Computed properties of SrP2O6 (P-31m)

SrP2O6 was modelled from RaAs2O6 (P-31m; itself a constructed crystal) by replacing As by P, then replacing Ra by Sr.

Method
The geometry is from r2SCAN (our DFT code, 540 eV cutoff) under symmetry constraints. Single-point runs followed with the hybrid HSE06 (VASP). Values from PBEsol (our DFT code) follow a separate relaxation.

Computing times, on virtual CPUs of a shared AMD EPYC server
Method | k-points | One run
r2SCAN (our DFT code) | 6×6×4 | 17 s on 1 CPU
PBEsol (our DFT code) | 6×6×4 | 14 s on 1 CPU
r2SCAN+D4 (our DFT code) | 6×6×4 | 12 s on 1 CPU
SCAN+rVV10 (VASP) | 6×6×4 | not given
DSH (VASP) | 3×3×2 | not given
HSE06 (VASP) | 4×4×3 | not given
HSE06+BSE (VASP) | 6×6×4 | not given
One run is the wall time to compute the 9-atom cell from scratch, at fixed geometry with those k-points, plus any analysis of its bands, orbitals and charges, which differs between methods. One run of DSH (VASP) leaves out the run for its permittivity. Semilocal runs correct the energies, forces and stresses of HSE06 (VASP) for a coarse k-mesh, and a single run's time leaves them out. The time of a method with +BSE in its name includes its semilocal bands and screening, but not the run whose gap it borrows.

The formation energy's elemental references include orthorhombic P. The HSE06 k-mesh is coarse, which can put its gap about 0.05 eV off.

Properties
Property | Method and value
Band gap (eV) | r2SCAN gives 6.33, HSE06 gives 7.54, PBEsol gives 5.66
Formation energy (eV/atom) | r2SCAN gives −2.513, PBEsol gives −2.460
Volume per atom (Å³) | r2SCAN gives 10.87, PBEsol gives 10.85
Mean static permittivity | r2SCAN gives 9.1, PBEsol gives 9.6
Bulk modulus (GPa) | PBEsol gives 152
Harmonic-mean electron mass (m_e) | r2SCAN gives 0.541, HSE06 gives 0.532, PBEsol gives 0.513

In r2SCAN the gap is indirect; the valence edge is mainly O p. The hybrid DSH in the program VASP disagrees on the band gap, giving 9.61 eV. Excitons were added by the Bethe-Salpeter equation (HSE06+BSE, in VASP), on PBEsol bands moved rigidly to the gap of HSE06. In tests, such excitons' binding energies lay up to 35% above those of published calculations. The ions are held still. In a polar crystal their screening weakens the real binding, at times severalfold if it is well under 1 eV. The equation's k-mesh and limited bands can put its refractive index 5% off, or 10% near the absorption edge. HSE06's gap is often 1 to 3 eV too narrow in a wide-gap crystal, and about 1 eV in a thin film, which puts the excitons too low by as much, and an index up to 15% too high. In HSE06+BSE, the lowest direct exciton's binding energy is 0.79 eV and the mean refractive index at 589 nm is 1.82. The binding energy counts from the smallest direct gap, and that exciton is dark or weak.

Stability
At 0 K, r2SCAN finds no imaginary vibration at the zone centre.

Structure
The crystal is trigonal (P-31m). Its primitive cell in extended XYZ format, in Å:
9
Lattice="4.5484 0 0 -2.2742 3.939 0 0 0 5.4611" pbc="T T T"
O 1.75 0 1.773
O 2.798 0 3.688
O -0.875 1.515 1.773
O -1.399 2.424 3.688
O 1.399 2.424 1.773
O 0.875 1.515 3.688
P 0 2.626 2.731
P 2.274 1.313 2.731
Sr 0 0 0

Sr has 6 O at 2.49 Å; P has 6 O at 1.71 Å.